Relaxed point defects in InAl3As4 (P-43m)

Each is one defect in a periodic cell, named by the atoms that it adds and removes. Nearby atoms may have rearranged, and its site needn't be the most stable one. Unless it was free, the lattice is the bulk crystal's, which may come from another functional.

Ge in place of one As atom (Al18As23GeIn6, charge +1), relaxed in r2SCAN:
48
Lattice="-5.7802 -5.7802 5.7802 -5.7802 5.7802 5.7802 -5.7802 0 -11.5604" pbc="T T T"
As -7.305 -1.499 -9.992
As -7.326 1.507 -7.263
Al -8.657 -2.868 -5.856
In -5.756 0.01 -5.801
Al -8.667 2.88 -5.747
As -7.287 -1.494 -4.307
As -10.065 1.504 -4.284
Ge -9.932 -4.156 -4.164
Al -11.692 -2.901 -2.93
Al -5.79 -2.885 -2.919
Al -8.671 -0.002 -2.919
Al -2.899 -0.001 -2.899
Al -11.531 2.878 -2.88
Al -5.776 2.872 -2.89
As -10.068 -1.537 -1.57
As -7.313 -4.265 -1.543
As -15.788 -1.466 -1.482
As -4.286 -1.5 -1.516
As -13.052 1.51 -1.541
As -7.291 1.497 -1.511
As -10.044 4.243 -1.482
Al -8.685 -2.887 -0.027
In -11.57 -0.015 -0.026
In -5.782 0.014 -0.002
Al -8.664 2.871 0.014
As -10.048 -4.263 1.496
As -13.031 -1.536 1.493
As -7.311 -1.486 1.479
As -10.068 1.493 1.488
As -4.285 1.535 1.505
As -7.287 4.291 1.505
Al -5.794 -2.848 2.855
Al -14.451 -0.094 2.875
Al -8.683 0.014 2.883
Al -2.925 0.037 2.905
Al -5.799 2.917 2.901
As -4.298 -1.483 4.244
As -7.307 -4.204 4.273
As -10.073 -1.489 4.256
As -7.294 1.523 4.276
In -5.934 5.689 5.684
Al -8.718 -2.84 5.785
In -11.579 0.008 5.754
In -5.787 0.008 5.769
Al -8.682 2.903 5.774
As -7.337 -1.457 7.264
As -10.094 1.527 7.27
Al -8.679 0.053 8.645

Mg in place of one Al atom (Al35As48In12Mg, charge -1), relaxed in r2SCAN:
96
Lattice="5.7802 11.5604 5.7802 5.7802 5.7802 -11.5604 -5.7802 11.5604 -5.7802" pbc="T T T"
Al 0.002 14.456 -14.449
Al 2.913 23.12 -14.422
As 4.259 13.074 -13.074
As 1.5 15.85 -13.067
Al 2.878 8.691 -11.561
In 0.004 11.569 -11.567
In 5.749 11.556 -11.551
Al 2.881 14.455 -11.569
In -0.035 17.358 -11.573
Al 2.905 20.254 -11.553
In 5.776 23.131 -11.561
As 4.205 10.092 -10.097
As 1.498 13.085 -10.059
As 4.281 15.829 -10.063
As 1.512 18.844 -10.063
As -1.507 15.83 -10.048
As 7.292 18.837 -10.044
As 4.293 21.616 -10.043
Al 0.008 8.663 -8.671
Mg 5.782 8.661 -8.668
Al -2.876 11.547 -8.673
Al 2.874 11.556 -8.698
Al 5.782 14.437 -8.672
Al 0.001 14.453 -8.682
Al 2.888 17.33 -8.68
Al 0.001 20.224 -8.681
Al 5.783 20.229 -8.671
Al 2.893 23.116 -8.67
Al 8.667 23.113 -8.67
As 4.182 7.243 -7.253
As 1.507 10.048 -7.282
As -1.487 13.065 -7.313
As 4.268 13.055 -7.296
As 1.506 15.83 -7.288
As 7.283 15.827 -7.281
As 4.271 18.84 -7.299
As 10.047 18.846 -7.28
As 1.502 21.612 -7.286
As 7.271 21.611 -7.297
As 4.266 24.635 -7.289
As 7.361 10.096 -7.243
Al 2.884 2.885 -5.769
In -0.001 5.783 -5.772
Al 2.871 8.633 -5.766
Al -2.883 8.664 -5.783
In -5.748 11.573 -5.773
In 0.001 11.558 -5.788
In 5.81 11.557 -5.791
Al -2.87 14.414 -5.786
Al 2.893 14.436 -5.787
Al 8.681 14.455 -5.767
In 0.001 17.339 -5.783
In 5.782 17.342 -5.779
Al 2.895 20.223 -5.787
As -1.479 10.031 -4.282
As 4.279 10.049 -4.292
As -4.189 13.019 -4.312
As 1.511 13.059 -4.271
As 7.289 13.074 -4.261
As -1.499 15.833 -4.28
As 4.275 15.825 -4.282
As 10.062 15.848 -4.273
As 1.516 18.841 -4.278
As 7.29 18.837 -4.271
As 4.286 21.608 -4.289
As 1.495 7.273 -4.24
Al 0.001 2.883 -2.878
Al 2.882 5.757 -2.877
Al -0.004 8.655 -2.881
Al -2.87 11.539 -2.919
Al 2.889 11.533 -2.896
Al -0.001 14.444 -2.891
Al 5.768 14.435 -2.885
Al 2.89 17.324 -2.892
Al 8.648 17.314 -2.859
Al 0.022 20.234 -2.894
As 1.5 4.264 -1.483
As 4.27 7.284 -1.513
As 1.501 10.044 -1.498
As -1.512 13.066 -1.512
As 4.254 13.057 -1.513
As 1.5 15.832 -1.498
As 7.253 15.807 -1.493
As 4.271 18.839 -1.516
As -1.489 18.876 -1.512
As 1.515 21.61 -1.513
Al 2.888 8.657 0.007
In -0.001 11.567 -0.004
In 5.778 11.564 -0.004
Al 2.887 14.443 0.006
As 1.513 7.271 1.512
As 4.283 10.049 1.502
As 7.286 13.054 1.515
As 4.275 15.828 1.507
As 1.51 18.849 1.507
Al 2.899 11.547 2.899

Mg in place of one Al atom (Al35As48In12Mg, atomic moments summing to 0.6 μB), relaxed in r2SCAN:
96
Lattice="5.7802 11.5604 5.7802 5.7802 5.7802 -11.5604 -5.7802 11.5604 -5.7802" pbc="T T T"
Al 0.012 14.467 -14.444
Al 2.923 23.141 -14.415
As 4.272 13.08 -13.065
As 1.512 15.855 -13.061
Al 2.883 8.704 -11.557
In 0.012 11.581 -11.563
Al 2.894 14.468 -11.561
In -0.019 17.364 -11.564
In 5.76 11.572 -11.542
Al 2.918 20.261 -11.549
As 4.212 10.097 -10.088
As 1.502 13.095 -10.055
As 4.292 15.837 -10.055
As 1.52 18.849 -10.059
As -1.503 15.836 -10.039
As 4.302 21.622 -10.04
Al 0.011 8.676 -8.666
Mg 5.783 8.673 -8.662
Al -2.87 11.571 -8.663
Al 2.882 11.579 -8.693
Al 0.013 14.472 -8.673
Al 5.794 14.452 -8.665
Al 2.902 17.347 -8.674
Al 0.015 20.236 -8.677
Al 5.793 20.24 -8.668
Al 2.904 23.128 -8.667
As 1.517 10.057 -7.283
As -1.479 13.081 -7.298
As 4.283 13.064 -7.29
As 1.518 15.843 -7.282
As 7.296 15.836 -7.276
As 4.284 18.853 -7.29
As 10.06 18.856 -7.272
As 1.514 21.621 -7.283
As 7.279 21.621 -7.292
As 4.276 24.645 -7.283
As 4.191 7.239 -7.242
As 7.377 10.093 -7.247
Al 2.892 2.896 -5.767
In 0.006 5.79 -5.769
Al -2.875 8.677 -5.775
Al 2.881 8.654 -5.764
In -5.745 11.585 -5.768
In 0.008 11.572 -5.783
In 5.819 11.562 -5.794
Al -2.863 14.448 -5.775
Al 2.903 14.45 -5.781
Al 8.688 14.466 -5.763
In 0.012 17.355 -5.776
In 5.79 17.352 -5.775
Al 2.906 20.24 -5.781
As -1.466 10.037 -4.277
As 4.29 10.054 -4.289
As -4.177 13.021 -4.313
As 1.521 13.065 -4.271
As 7.297 13.075 -4.266
As -1.487 15.845 -4.269
As 4.285 15.833 -4.277
As 10.071 15.855 -4.268
As 7.295 18.848 -4.27
As 1.527 18.852 -4.275
As 4.292 21.624 -4.278
As 1.501 7.282 -4.245
Al 0.011 2.898 -2.871
Al -2.885 5.786 -2.884
Al 2.894 5.782 -2.875
Al 0.009 8.667 -2.872
Al 2.9 11.547 -2.892
Al -2.854 11.553 -2.906
Al 5.776 14.44 -2.887
Al 0.013 14.454 -2.885
Al 2.9 17.339 -2.886
Al 8.65 17.325 -2.86
Al 0.028 20.244 -2.888
As 1.511 4.28 -1.48
As 4.285 7.296 -1.505
As 1.516 10.049 -1.493
As -1.494 13.072 -1.502
As 4.266 13.064 -1.508
As 1.513 15.838 -1.495
As 7.26 15.811 -1.493
As 4.282 18.848 -1.507
As -1.476 18.884 -1.501
As 1.526 21.617 -1.51
Al 2.904 8.671 0.014
In 0.014 11.574 0.002
In 5.789 11.573 -0.002
Al 2.898 14.452 0.011
In 0.007 17.358 0.005
As 1.521 7.282 1.515
As 4.295 10.061 1.511
As 1.52 13.066 1.519
As 7.291 13.067 1.519
As 4.284 15.836 1.515
As 1.518 18.858 1.51
Al 2.908 11.563 2.905

Fe in place of one Al atom (Al17As24FeIn6, charge -1, atomic moments summing to 3.5 μB), relaxed in r2SCAN:
48
Lattice="-5.7802 -5.7802 5.7802 -5.7802 5.7802 5.7802 -5.7802 0 -11.5604" pbc="T T T"
Al -8.68 0 -8.636
As -10.064 -1.521 -7.269
As -7.305 1.526 -7.308
Al -8.666 -2.918 -5.769
In -5.804 0.023 -5.815
Al -8.679 2.861 -5.788
In -11.537 -5.758 -5.75
In -11.586 -0.039 -5.743
As -7.276 -1.497 -4.284
As -10.066 1.497 -4.267
As -10.043 -4.254 -4.249
As -13.089 -1.53 -4.244
Fe -11.564 -2.895 -2.888
Al -5.785 -2.891 -2.899
Al -8.668 -0.003 -2.875
Al -2.891 0.009 -2.889
Al -11.564 2.889 -2.89
As -7.281 -4.28 -1.507
As -10.033 -1.532 -1.537
As -4.275 -1.506 -1.509
As -13.061 1.498 -1.512
As -7.275 1.516 -1.508
As -10.05 4.282 -1.513
Al -8.666 -2.868 -0.011
In -11.536 -0.037 -0.042
In -5.782 0.002 0.001
Al -8.673 2.895 -0.005
As -10.049 -4.278 1.488
As -13.059 -1.517 1.486
As -7.284 -1.499 1.516
As -1.512 -1.495 1.512
As -10.062 1.501 1.492
As -4.283 1.501 1.51
As -7.287 4.278 1.508
Al -11.554 -2.891 2.872
Al -5.792 -2.891 2.907
Al -14.444 0.001 2.857
Al -8.672 0.013 2.89
Al -5.782 2.889 2.9
As -7.295 -4.277 4.294
As -10.058 -1.503 4.263
As -7.283 1.501 4.29
As -4.286 4.28 4.283
Al -8.678 -2.868 5.794
In -11.557 0.001 5.776
Al -8.67 2.896 5.787
As -10.068 1.516 7.289
Al -8.676 -0.004 8.655

Fe in place of one Al atom (Al17As24FeIn6, charge +1, atomic moments summing to 3.6 μB), loosely relaxed in r2SCAN:
48
Lattice="-5.7802 -5.7802 5.7802 -5.7802 5.7802 5.7802 -5.7802 0 -11.5604" pbc="T T T"
As -7.288 -1.485 -10.037
As -10.031 -1.495 -7.296
As -7.301 1.605 -7.3
Al -8.624 -2.875 -5.821
In -11.555 -0.055 -5.762
In -5.738 0.051 -5.81
Al -8.721 2.913 -5.738
As -10.05 -4.176 -4.254
As -7.254 -1.488 -4.318
As -10.078 1.476 -4.262
As -13.087 -1.593 -4.245
Fe -11.564 -2.892 -2.888
Al -14.467 -0.024 -2.858
Al -8.658 -0.025 -2.922
Al -2.89 -0.01 -2.89
Al -11.563 2.896 -2.89
Al -5.803 2.885 -2.888
As -7.251 -4.258 -1.499
As -10.042 -1.595 -1.53
As -4.262 -1.519 -1.505
As -13.047 1.479 -1.517
As -7.306 1.485 -1.515
As -10.052 4.293 -1.525
Al -8.627 -2.91 0.031
In -11.565 -0.051 -0.02
In -5.785 -0.013 -0.015
Al -8.673 2.89 -0.015
As -10.048 -4.259 1.519
As -13.091 -1.492 1.518
As -7.271 -1.503 1.514
As -10.043 1.475 1.475
As -4.314 1.519 1.499
As -7.295 4.265 1.505
Al -5.763 -2.892 2.886
Al -14.438 0.043 2.916
Al -8.673 -0.013 2.89
Al -2.903 0.043 2.861
Al -11.535 2.888 2.864
Al -5.811 2.884 2.917
As -7.295 -4.257 4.262
As -10.072 -1.508 4.264
As -7.301 1.471 4.309
As -4.314 4.291 4.314
In -5.821 -5.729 5.803
Al -8.717 -2.911 5.751
In -11.555 -0.01 5.789
Al -8.669 2.889 5.799
As -10.039 1.485 7.297

Fe in place of one Al atom (Al17As24FeIn6, charge +3, atomic moments summing to 2.3 μB), relaxed in r2SCAN:
48
Lattice="-5.7802 -5.7802 5.7802 -5.7802 5.7802 5.7802 -5.7802 0 -11.5604" pbc="T T T"
As -7.318 1.597 -7.366
As -10.062 -1.509 -7.277
As -10.091 4.313 -7.242
Al -8.631 -2.841 -5.802
In -11.544 -0.042 -5.752
In -5.706 0.048 -5.83
Al -8.712 2.94 -5.756
As -7.254 -1.464 -4.32
As -10.07 1.499 -4.278
As -10.036 -4.174 -4.179
As -13.104 -1.592 -4.178
Fe -11.567 -2.885 -2.885
Al -8.628 0.026 -2.949
Al -2.889 -0.01 -2.893
Al -11.563 2.898 -2.891
Al -5.779 2.887 -2.888
Al -14.494 0.024 -2.833
As -10.019 -1.598 -1.602
As -7.246 -4.259 -1.517
As -4.26 -1.517 -1.515
As -13.057 1.505 -1.502
As -7.287 1.507 -1.513
As -10.042 4.271 -1.52
Al -8.617 -2.935 0.023
In -11.581 -0.041 -0.032
In -5.789 -0.032 -0.028
In -0.074 0.047 0.041
Al -8.662 2.88 0.002
As -10.046 -4.257 1.51
As -13.063 -1.506 1.5
As -7.281 -1.502 1.502
As -1.521 -1.504 1.519
As -10.035 1.458 1.467
As -4.318 1.522 1.518
As -7.294 4.267 1.513
Al -2.932 -0.012 2.846
Al -11.533 2.887 2.842
Al -5.784 -2.894 2.885
Al -14.41 -0.013 2.935
Al -8.672 -0.027 2.889
Al -5.817 2.888 2.937
As -7.299 -4.253 4.274
As -10.06 -1.505 4.273
As -7.307 1.456 4.314
Al -8.724 -2.929 5.76
In -11.55 -0.03 5.8
Al -8.679 2.875 5.782
As -10.057 1.505 7.294

Fe in place of one Al atom (Al17As24FeIn6, charge -3, atomic moments summing to 2.5 μB), loosely relaxed in r2SCAN:
48
Lattice="-5.7802 -5.7802 5.7802 -5.7802 5.7802 5.7802 -5.7802 0 -11.5604" pbc="T T T"
As -7.281 -1.485 -10.046
Al -8.672 0.024 -8.623
As -10.051 -1.515 -7.256
As -7.263 1.55 -7.343
Al -8.676 -2.966 -5.754
In -5.839 0.03 -5.816
Al -8.668 2.814 -5.809
In -11.498 -5.747 -5.75
As -7.287 -1.511 -4.277
As -10.061 1.479 -4.266
As -10.081 -4.228 -4.215
As -13.056 -1.56 -4.224
Fe -11.565 -2.884 -2.892
Al -5.795 -2.88 -2.894
Al -2.895 0.005 -2.889
Al -11.564 2.866 -2.892
Al -8.678 -0.021 -2.847
As -10.068 -1.562 -1.558
As -7.279 -4.277 -1.497
As -4.276 -1.505 -1.507
As -13.061 1.479 -1.512
As -7.276 1.521 -1.5
As -10.06 4.29 -1.518
Al -8.686 -2.846 -0.021
In -11.504 -0.043 -0.043
In -5.787 -0.016 0.007
Al -8.684 2.917 -0.012
As -10.053 -4.276 1.489
As -13.073 -1.513 1.473
As -7.288 -1.504 1.528
As -10.059 1.52 1.504
As -4.283 1.505 1.499
As -7.29 4.279 1.513
Al -14.453 0.022 2.845
Al -11.568 -2.875 2.859
Al -5.78 -2.879 2.923
Al -8.673 0.012 2.89
Al -5.771 2.897 2.897
As -7.293 -4.278 4.292
As -10.058 -1.506 4.254
As -7.285 1.518 4.278
As -4.273 4.267 4.273
Al -8.656 -2.849 5.802
In -11.556 -0.018 5.773
In -5.834 -0.041 5.822
Al -8.657 2.913 5.796
As -10.069 1.521 7.28
Al -8.663 -0.017 8.626

Fe in place of one Al atom (Al17As24FeIn6, charge -2, atomic moments summing to 2.7 μB), loosely relaxed in r2SCAN:
48
Lattice="-5.7802 -5.7802 5.7802 -5.7802 5.7802 5.7802 -5.7802 0 -11.5604" pbc="T T T"
As -7.284 -1.489 -10.047
Al -8.665 0.009 -8.615
As -10.061 -1.519 -7.264
As -7.268 1.543 -7.332
Al -8.682 -2.941 -5.754
In -5.843 0.019 -5.817
Al -8.662 2.835 -5.805
As -7.289 -1.509 -4.269
As -10.065 1.495 -4.269
As -10.075 -4.238 -4.227
As -13.051 -1.554 -4.225
Fe -11.562 -2.895 -2.891
Al -5.794 -2.89 -2.89
Al -8.692 -0.018 -2.857
Al -2.89 0.017 -2.89
Al -11.566 2.88 -2.889
As -10.069 -1.556 -1.556
As -7.29 -4.278 -1.501
As -4.277 -1.501 -1.507
As -13.063 1.493 -1.507
As -7.282 1.52 -1.507
As -10.06 4.288 -1.514
Al -8.69 -2.852 -0.018
In -17.279 0.019 0.032
In -11.514 -0.044 -0.048
In -5.786 0.008 0.006
Al -8.681 2.906 -0.009
As -10.058 -4.283 1.488
As -13.066 -1.515 1.479
As -7.288 -1.501 1.519
As -10.064 1.516 1.501
As -4.273 1.5 1.505
As -7.283 4.28 1.506
Al -14.459 0.01 2.839
Al -11.562 -2.886 2.864
Al -5.787 -2.888 2.913
Al -8.673 0.022 2.891
Al -5.77 2.891 2.892
As -7.289 -4.281 4.296
As -10.055 -1.507 4.261
As -7.279 1.515 4.28
As -4.271 4.269 4.27
Al -8.654 -2.852 5.804
In -11.554 0.007 5.771
In -5.825 -0.044 5.824
Al -8.661 2.906 5.79
As -10.062 1.52 7.286
Al -8.652 -0.019 8.635

Fe in place of one Al atom (Al17As24FeIn6, atomic moments summing to 4.2 μB), relaxed in r2SCAN:
48
Lattice="-5.7802 -5.7802 5.7802 -5.7802 5.7802 5.7802 -5.7802 0 -11.5604" pbc="T T T"
In -5.787 0.01 -11.546
As -7.286 1.526 -7.304
Al -8.667 -2.891 -5.778
In -11.566 -0.019 -5.767
In -5.773 0.01 -5.799
Al -8.678 2.888 -5.779
As -10.062 -4.253 -4.252
As -7.277 -1.496 -4.286
As -10.061 1.502 -4.274
As -13.072 -1.525 -4.249
Fe -11.565 -2.892 -2.888
Al -8.665 0.003 -2.896
Al -2.891 0.003 -2.89
Al -11.564 2.891 -2.89
Al -5.779 2.888 -2.894
As -7.275 -4.277 -1.507
As -10.051 -1.528 -1.532
As -4.274 -1.507 -1.51
As -13.067 1.504 -1.504
As -7.284 1.506 -1.507
As -10.048 4.273 -1.512
Al -8.663 -2.891 -0.004
In -11.556 -0.018 -0.019
In -5.782 -0.005 -0.004
Al -8.668 2.89 -0.001
As -10.052 -4.272 1.5
As -13.064 -1.507 1.501
As -7.287 -1.503 1.506
As -1.513 -1.504 1.511
As -10.054 1.497 1.494
As -4.289 1.503 1.51
As -7.287 4.276 1.508
Al -5.786 -2.892 2.893
Al -14.445 0.003 2.887
Al -8.672 0.001 2.89
Al -2.898 0.002 2.894
Al -11.557 2.889 2.879
Al -5.789 2.889 2.901
As -7.292 -4.271 4.282
As -10.054 -1.506 4.271
As -4.278 -1.511 4.279
As -7.291 1.497 4.287
As -4.286 4.281 4.286
Al -8.681 -2.891 5.787
In -11.557 -0.005 5.779
Al -8.675 2.891 5.783
As -10.06 1.506 7.287
Al -8.679 0.002 8.676

Fe in place of one Al atom (Al17As24FeIn6, charge +2, atomic moments summing to 2.9 μB), loosely relaxed in r2SCAN:
48
Lattice="-5.7802 -5.7802 5.7802 -5.7802 5.7802 5.7802 -5.7802 0 -11.5604" pbc="T T T"
As -7.306 -1.498 -10.028
As -7.321 1.615 -7.361
As -10.054 -1.509 -7.278
As -10.108 4.317 -7.229
Al -8.618 -2.851 -5.806
In -5.705 0.059 -5.842
Al -8.725 2.932 -5.752
In -11.552 -0.061 -5.739
As -7.238 -1.462 -4.332
As -10.075 1.49 -4.276
As -10.031 -4.162 -4.186
As -13.107 -1.593 -4.165
Al -8.623 0.02 -2.954
Fe -11.566 -2.899 -2.888
Al -2.889 -0.008 -2.891
Al -11.563 2.898 -2.89
Al -5.782 2.883 -2.885
Al -14.502 0.02 -2.827
As -10.019 -1.598 -1.611
As -7.228 -4.27 -1.521
As -4.261 -1.52 -1.519
As -13.052 1.496 -1.503
As -7.291 1.495 -1.515
As -10.036 4.279 -1.532
Al -8.608 -2.937 0
In -11.571 -0.06 -0.047
In -5.783 -0.019 -0.023
Al -8.66 2.887 -0.008
In -0.075 0.058 0.056
As -10.04 -4.248 1.503
As -13.068 -1.506 1.5
As -7.282 -1.506 1.494
As -10.032 1.458 1.462
As -4.336 1.508 1.519
As -7.294 4.264 1.518
Al -11.526 2.888 2.841
Al -5.783 -2.894 2.882
Al -14.401 0.006 2.924
Al -8.673 -0.031 2.889
Al -2.94 0.008 2.856
Al -5.821 2.887 2.94
As -7.303 -4.244 4.28
As -10.061 -1.512 4.282
As -7.312 1.455 4.32
Al -8.735 -2.934 5.783
In -11.555 -0.018 5.795
Al -8.682 2.884 5.791
As -10.054 1.497 7.297

Cu in place of one Al atom (Al17As24CuIn6, charge -2), relaxed in r2SCAN:
48
Lattice="-5.7802 -5.7802 5.7802 -5.7802 5.7802 5.7802 -5.7802 0 -11.5604" pbc="T T T"
As -7.281 -1.491 -10.05
Al -8.653 0.013 -8.61
As -10.057 -1.519 -7.264
As -7.255 1.549 -7.343
In -5.848 0.02 -5.819
Al -8.65 2.83 -5.816
Al -8.694 -2.95 -5.742
In -11.601 -0.047 -5.733
As -7.294 -1.509 -4.267
As -10.059 1.497 -4.274
As -10.091 -4.232 -4.216
As -13.041 -1.556 -4.224
Cu -11.568 -2.894 -2.896
Al -5.796 -2.889 -2.891
Al -2.892 0.018 -2.89
Al -11.563 2.876 -2.889
Al -8.703 -0.026 -2.849
As -10.082 -1.562 -1.56
As -7.3 -4.275 -1.507
As -4.28 -1.499 -1.504
As -13.066 1.497 -1.503
As -7.282 1.515 -1.508
As -10.06 4.287 -1.51
In -11.517 -0.048 -0.052
Al -8.702 -2.846 -0.025
In -17.272 0.02 0.036
In -5.783 0.012 0.013
Al -8.679 2.903 -0.007
As -10.063 -4.283 1.487
As -13.066 -1.516 1.48
As -7.289 -1.503 1.518
As -10.068 1.513 1.498
As -4.263 1.505 1.509
As -7.282 4.284 1.505
Al -14.471 0.013 2.831
Al -11.563 -2.884 2.867
Al -5.785 -2.885 2.913
Al -8.672 0.024 2.891
Al -5.769 2.891 2.891
As -7.283 -4.284 4.295
As -10.053 -1.506 4.263
As -7.276 1.514 4.284
Al -8.642 -2.846 5.808
In -11.558 0.012 5.765
Al -8.664 2.904 5.791
As -10.063 1.515 7.29
Al -8.641 -0.025 8.63
As -10.048 -1.512 10.046

Cu in place of one Al atom (Al17As24CuIn6, atomic moments summing to 1.2 μB), relaxed in r2SCAN:
48
Lattice="-5.7802 -5.7802 5.7802 -5.7802 5.7802 5.7802 -5.7802 0 -11.5604" pbc="T T T"
As -7.301 -1.487 -10.033
As -10.057 -1.516 -7.268
As -7.328 1.578 -7.338
In -5.765 0.063 -5.854
Al -8.639 -2.895 -5.778
Al -8.704 2.888 -5.78
In -11.575 -5.716 -5.712
In -11.574 -0.072 -5.717
As -7.247 -1.472 -4.317
As -10.07 1.492 -4.269
As -10.017 -4.203 -4.216
As -13.101 -1.571 -4.192
Cu -11.564 -2.926 -2.895
Al -8.653 -0.007 -2.912
Al -2.891 0.005 -2.889
Al -11.563 2.895 -2.891
As -10.024 -1.577 -1.586
As -7.248 -4.277 -1.513
As -4.27 -1.511 -1.512
As -13.055 1.496 -1.511
As -7.289 1.507 -1.519
As -10.04 4.289 -1.528
In -11.547 -0.071 -0.069
Al -8.644 -2.897 -0.021
In -5.792 -0.005 -0.011
Al -8.672 2.894 -0.011
As -10.043 -4.264 1.489
As -13.065 -1.514 1.487
As -7.287 -1.505 1.504
As -10.054 1.474 1.468
As -4.316 1.504 1.514
As -7.29 4.272 1.513
Al -11.557 -2.893 2.878
Al -5.79 -2.892 2.902
Al -14.419 0.015 2.877
Al -8.673 -0.003 2.89
Al -2.922 0.017 2.903
Al -11.546 2.891 2.857
Al -5.802 2.89 2.925
As -7.301 -4.261 4.295
As -10.056 -1.51 4.274
As -7.291 1.474 4.315
As -4.316 4.306 4.315
Al -8.699 -2.893 5.805
In -11.548 -0.006 5.787
Al -8.672 2.894 5.794
As -10.057 1.509 7.3
Al -8.692 -0.005 8.691

Cu in place of one Al atom (Al17As24CuIn6, charge +2), relaxed in r2SCAN:
48
Lattice="-5.7802 -5.7802 5.7802 -5.7802 5.7802 5.7802 -5.7802 0 -11.5604" pbc="T T T"
As -7.308 -1.474 -10.018
As -10.052 -1.51 -7.27
As -7.385 1.64 -7.348
As -10.118 4.332 -7.21
In -5.715 0.102 -5.882
Al -8.592 -2.861 -5.818
In -11.627 -5.679 -5.687
In -11.569 -0.111 -5.702
Al -8.747 2.924 -5.739
As -7.227 -1.446 -4.351
As -10.098 1.484 -4.269
As -9.965 -4.14 -4.202
As -13.14 -1.61 -4.158
Al -8.635 0.002 -2.96
Cu -11.567 -2.971 -2.9
Al -2.89 -0.011 -2.89
Al -11.563 2.91 -2.89
Al -5.786 2.879 -2.893
Al -14.491 0.004 -2.822
As -9.99 -1.618 -1.621
As -7.211 -4.272 -1.514
As -4.265 -1.521 -1.519
As -13.028 1.487 -1.51
As -7.304 1.495 -1.527
As -10.033 4.304 -1.543
In -11.55 -0.11 -0.086
Al -8.603 -2.939 -0.012
In -5.794 -0.014 -0.025
Al -8.666 2.895 -0.017
As -10.037 -4.246 1.497
As -13.067 -1.505 1.492
As -7.283 -1.51 1.494
As -10.036 1.454 1.454
As -4.351 1.506 1.515
As -7.291 4.265 1.52
Al -11.53 2.894 2.833
Al -5.783 -2.896 2.89
Al -14.384 0.025 2.908
Al -8.673 -0.034 2.891
Al -2.953 0.027 2.871
Al -5.818 2.891 2.949
As -7.308 -4.24 4.287
As -10.063 -1.517 4.28
As -7.307 1.452 4.333
Al -8.743 -2.933 5.794
In -11.542 -0.015 5.801
Al -8.676 2.893 5.802
As -10.043 1.5 7.312

Cu in place of one Al atom (Al17As24CuIn6, charge +4), relaxed in r2SCAN:
48
Lattice="-5.7802 -5.7802 5.7802 -5.7802 5.7802 5.7802 -5.7802 0 -11.5604" pbc="T T T"
As -7.394 1.624 -7.391
As -10.071 -1.525 -7.255
In -5.696 0.113 -5.89
Al -8.604 -2.844 -5.798
Al -8.749 2.934 -5.758
In -11.655 -5.667 -5.677
In -11.567 -0.096 -5.708
As -7.223 -1.43 -4.356
As -10.093 1.486 -4.262
As -9.973 -4.144 -4.153
As -13.169 -1.637 -4.136
Al -8.614 0.01 -2.958
Cu -11.575 -2.901 -2.884
Al -2.894 -0.001 -2.891
Al -11.572 2.902 -2.889
Al -5.782 2.885 -2.907
As -9.965 -1.642 -1.642
As -7.221 -4.247 -1.525
As -4.256 -1.512 -1.521
As -13.051 1.49 -1.513
As -7.296 1.527 -1.523
As -10.039 4.288 -1.535
In -11.566 -0.093 -0.08
Al -8.592 -2.932 0.024
In -5.808 -0.043 -0.049
Al -8.67 2.889 -0.002
As -10.032 1.446 1.447
As -10.039 -4.241 1.5
As -13.065 -1.518 1.475
As -7.277 -1.492 1.512
As -1.537 -1.491 1.532
As -4.356 1.532 1.529
As -7.309 4.271 1.525
Al -11.528 2.895 2.808
Al -5.798 -2.893 2.903
Al -14.38 -0.02 2.926
Al -8.681 -0.031 2.891
Al -2.972 -0.021 2.853
Al -5.842 2.893 2.973
As -7.319 -4.235 4.288
As -10.083 -1.499 4.265
As -7.324 1.439 4.34
As -4.356 4.34 4.357
Al -8.765 -2.924 5.762
In -11.546 -0.038 5.822
Al -8.685 2.88 5.787
As -10.062 1.523 7.31
Al -8.742 0.006 8.74

Cu in place of one Al atom (Al17As24CuIn6, charge -1, atomic moments summing to 0.6 μB), relaxed in r2SCAN:
48
Lattice="-5.7802 -5.7802 5.7802 -5.7802 5.7802 5.7802 -5.7802 0 -11.5604" pbc="T T T"
As -7.279 -1.473 -10.04
Al -8.657 0.056 -8.645
As -10.027 -1.499 -7.283
As -7.291 1.605 -7.301
Al -8.643 -2.922 -5.794
In -5.806 0.059 -5.823
Al -8.701 2.863 -5.764
In -11.532 -5.723 -5.744
In -11.587 -0.077 -5.739
As -10.055 -4.179 -4.258
As -13.073 -1.607 -4.254
As -7.268 -1.497 -4.299
As -10.079 1.47 -4.258
Cu -11.563 -2.9 -2.893
Al -14.429 -0.056 -2.907
Al -8.696 -0.057 -2.873
Al -2.891 0.004 -2.89
Al -11.563 2.886 -2.89
Al -5.807 2.89 -2.907
As -7.274 -4.264 -1.496
As -10.054 -1.609 -1.524
As -4.271 -1.51 -1.501
As -13.046 1.472 -1.522
As -7.305 1.493 -1.515
As -10.061 4.306 -1.521
Al -8.657 -2.872 0.017
In -11.532 -0.073 -0.045
In -5.788 0.002 -0.001
Al -8.685 2.901 -0.018
As -10.055 -4.271 1.508
As -13.093 -1.495 1.501
As -7.271 -1.502 1.529
As -10.063 1.494 1.482
As -4.291 1.516 1.498
As -7.29 4.273 1.501
Al -5.76 -2.888 2.908
Al -8.673 0.013 2.891
Al -14.465 0.056 2.862
Al -11.557 2.892 2.876
Al -5.79 2.889 2.905
As -7.289 -4.271 4.274
As -10.073 -1.507 4.251
As -7.283 1.492 4.304
As -4.297 4.279 4.296
Al -8.687 -2.873 5.766
In -11.552 0.003 5.778
Al -8.66 2.901 5.802
As -10.04 1.494 7.299
